Relaxed structures: Pm-3m CsPbCl3(100) on F-43m GaAs(100)

1 cell of CsPbCl3(100) on 2 of GaAs(100), with [001] along [001]; the film is strained by +0.4% and +0.4% in the plane and +0.1% along its normal. The learned potential PET-MAD placed the film on the substrate, for up to three pairs of terminations. DFT then relaxed up to 6 Å on each side of the interface, with the rest of the substrate held and the rest of the film rigid, and the same atoms of each slab alone.

The interface (16 As, 12 Cl, 4 Cs, 16 Ga and 4 Pb atoms), relaxed in r2SCAN+rVV10:
52
Lattice="3.9949 3.9949 0 -3.9949 3.9949 0 0 0 56" pbc="T T F"
Ga -3.994 3.994 6.822
As -0.006 2.286 6.917
As -0.003 5.702 6.916
Ga 1.994 1.995 8.424
Ga 1.993 5.991 8.423
As -2 3.992 9.872
As 1.999 3.991 9.871
Ga 0 0 11.279
Ga 0 3.995 11.279
As 0 1.998 12.692
As 0 5.992 12.692
Ga -1.998 1.998 14.104
Ga 1.998 1.998 14.104
As -1.998 3.995 15.517
As 1.997 3.995 15.517
Ga 0 0 16.929
Ga 0 3.995 16.929
As 0 1.998 18.341
As 0 5.992 18.341
Ga -1.998 1.998 19.754
Ga 1.998 1.998 19.754
As -1.998 3.995 21.166
As 1.997 3.995 21.166
Ga 0.015 3.998 22.574
Ga 3.978 3.997 22.581
As -0.003 2.006 23.988
As -0.004 5.989 23.988
Ga -2.002 2.093 25.401
Ga -2.003 5.905 25.403
As 2.105 4 26.643
As -2.173 3.998 27.003
Ga 0.073 4.001 27.859
Pb 3.549 4.003 29.087
Cl 0.634 2.488 29.618
Cl 0.614 5.511 29.624
Cl 3.239 4.021 32.21
Cs -0.755 3.971 32.6
Cl 1.225 1.997 35.003
Pb 3.222 3.995 35.003
Cl 1.225 5.992 35.003
Cs -0.773 3.995 37.818
Cl 3.222 3.995 37.818
Cl 1.225 1.997 40.632
Pb 3.222 3.995 40.632
Cl 1.225 5.992 40.632
Cs -0.773 3.995 43.446
Cl 3.222 3.995 43.446
Cl 1.218 2.005 46.239
Cl 1.213 5.989 46.236
Pb 3.216 4.002 46.371
Cs -0.773 3.998 48.587
Cl 3.197 3.994 49.135

The strained slab of Pm-3m CsPbCl3(100) alone (12 Cl, 4 Cs and 4 Pb atoms), relaxed in r2SCAN+rVV10:
20
Lattice="3.9949 3.9949 0 -3.9949 3.9949 0 0 0 33.6" pbc="T T F"
Pb 3.211 3.992 6.992
Cl 1.217 1.996 7.353
Cl 1.216 5.986 7.351
Cl 3.216 3.994 9.648
Cs -0.78 3.985 9.656
Cl 1.208 2.006 12.508
Pb 3.205 4.003 12.508
Cl 1.208 6.001 12.508
Cs -0.79 4.003 15.322
Cl 3.205 4.003 15.322
Cl 1.208 2.006 18.136
Pb 3.205 4.003 18.136
Cl 1.208 6.001 18.136
Cs -0.79 4.003 20.95
Cl 3.205 4.003 20.95
Cl 1.201 2.014 23.743
Cl 1.196 5.998 23.74
Pb 3.199 4.011 23.875
Cs -0.79 4.007 26.091
Cl 3.18 4.002 26.638

The interface (16 As, 12 Cl, 4 Cs, 16 Ga and 4 Pb atoms), relaxed in r2SCAN+rVV10:
52
Lattice="3.9949 3.9949 0 -3.9949 3.9949 0 0 0 56" pbc="T T F"
Ga -3.994 3.994 6.771
As -0.006 2.286 6.866
As -0.003 5.702 6.865
Ga 1.994 1.995 8.373
Ga 1.993 5.991 8.372
As -2 3.992 9.821
As 1.999 3.991 9.819
Ga 0 0 11.228
Ga 0 3.995 11.228
As 0 1.998 12.641
As 0 5.992 12.641
Ga -1.998 1.998 14.053
Ga 1.998 1.998 14.053
As -1.998 3.995 15.465
As 1.997 3.995 15.465
Ga 0 0 16.878
Ga 0 3.995 16.878
As 0 1.998 18.29
As 0 5.992 18.29
Ga -1.998 1.998 19.703
Ga 1.998 1.998 19.703
As -1.998 3.995 21.115
As 1.997 3.995 21.115
Ga 0 0.008 22.533
Ga 0 3.995 22.523
As 0 2.009 23.942
As 0 5.99 23.935
Ga -1.989 5.985 25.363
Ga 1.989 5.985 25.363
As -2.264 4.008 26.855
As 2.264 4.008 26.854
Ga 0 3.789 27.308
Cl 0.001 2.625 29.544
Cs 0 6.972 29.957
Pb 0.002 2.895 32.375
Cl -1.992 4.899 32.52
Cl 1.995 4.9 32.519
Cl 0.003 2.884 35.188
Cs 0.003 6.879 35.188
Pb 0.003 2.884 38.002
Cl -1.994 4.881 38.002
Cl 2.001 4.881 38.002
Cl 0.003 2.884 40.817
Cs 0.003 6.879 40.817
Pb 0.003 2.884 43.631
Cl -1.994 4.881 43.631
Cl 2.001 4.881 43.631
Cl 0.006 2.875 46.5
Cs 0.006 6.868 46.465
Cl -1.996 4.868 48.787
Cl 2.001 4.88 48.784
Pb 0 2.88 49.169

The strained slab of Pm-3m CsPbCl3(100) alone (12 Cl, 4 Cs and 4 Pb atoms), relaxed in r2SCAN+rVV10:
20
Lattice="3.9949 3.9949 0 -3.9949 3.9949 0 0 0 33.6" pbc="T T F"
Cl -0.15 2.829 6.965
Cs 0.061 6.827 7.505
Pb -0.026 2.838 9.73
Cl 2.005 4.811 9.836
Cl -2.024 4.825 9.854
Cl 0.009 2.871 12.654
Cs 0.009 6.866 12.654
Pb 0.009 2.871 15.469
Cl -1.988 4.868 15.469
Cl 2.007 4.868 15.469
Cl 0.009 2.871 18.283
Cs 0.009 6.866 18.283
Pb 0.009 2.871 21.097
Cl -1.988 4.868 21.097
Cl 2.007 4.868 21.097
Cs 0.012 6.855 23.931
Cl 0.012 2.862 23.966
Cl 2.006 4.868 26.25
Cl -1.991 4.855 26.253
Pb 0.006 2.868 26.635

The interface (16 As, 12 Cl, 4 Cs, 16 Ga and 4 Pb atoms), relaxed in r2SCAN+rVV10:
52
Lattice="3.9949 3.9949 0 -3.9949 3.9949 0 0 0 57.6" pbc="T T F"
As 0.002 5.972 6.733
Ga -1.498 5.989 8.518
Ga 1.494 5.989 8.525
As -1.999 3.994 9.845
As 1.998 3.991 9.846
Ga 0 0.022 11.278
Ga -0.001 3.974 11.277
As 0 1.998 12.693
As 0 5.992 12.693
Ga -1.998 1.998 14.105
Ga 1.998 1.998 14.105
As -1.998 3.995 15.517
As 1.997 3.995 15.517
Ga 0 0 16.93
Ga 0 3.995 16.93
As 0 1.998 18.342
As 0 5.992 18.342
Ga -1.998 1.998 19.755
Ga 1.998 1.998 19.755
As -1.998 3.995 21.167
As 1.997 3.995 21.167
Ga 0 0 22.58
Ga 0 3.995 22.58
As -0.006 1.996 24.001
As -0.004 5.995 23.978
Ga 2.013 2.021 25.401
Ga 1.97 5.979 25.404
As -1.97 4.001 26.781
As 2.009 4 26.844
Ga 0.067 0.225 28.201
Ga -0.016 3.743 28.225
Cl -0.027 6.042 29.261
As -0.32 1.953 29.863
Pb 1.832 2.811 31.465
Cl -0.744 4.546 32.128
Cl 0.644 1.935 33.866
Cs 1.234 6.471 34.167
Pb 1.029 2.288 36.688
Cl -0.969 4.286 36.688
Cl 3.026 4.285 36.688
Cl 1.029 2.288 39.502
Cs 1.029 6.283 39.502
Pb 1.029 2.288 42.316
Cl -0.969 4.286 42.316
Cl 3.026 4.285 42.316
Cl 1.029 2.288 45.13
Cs 1.029 6.283 45.13
Cl -0.981 4.282 47.92
Cl 3.019 4.293 47.924
Pb 1.022 2.295 48.055
Cs 1.029 6.287 50.271
Cl 1.004 2.287 50.819
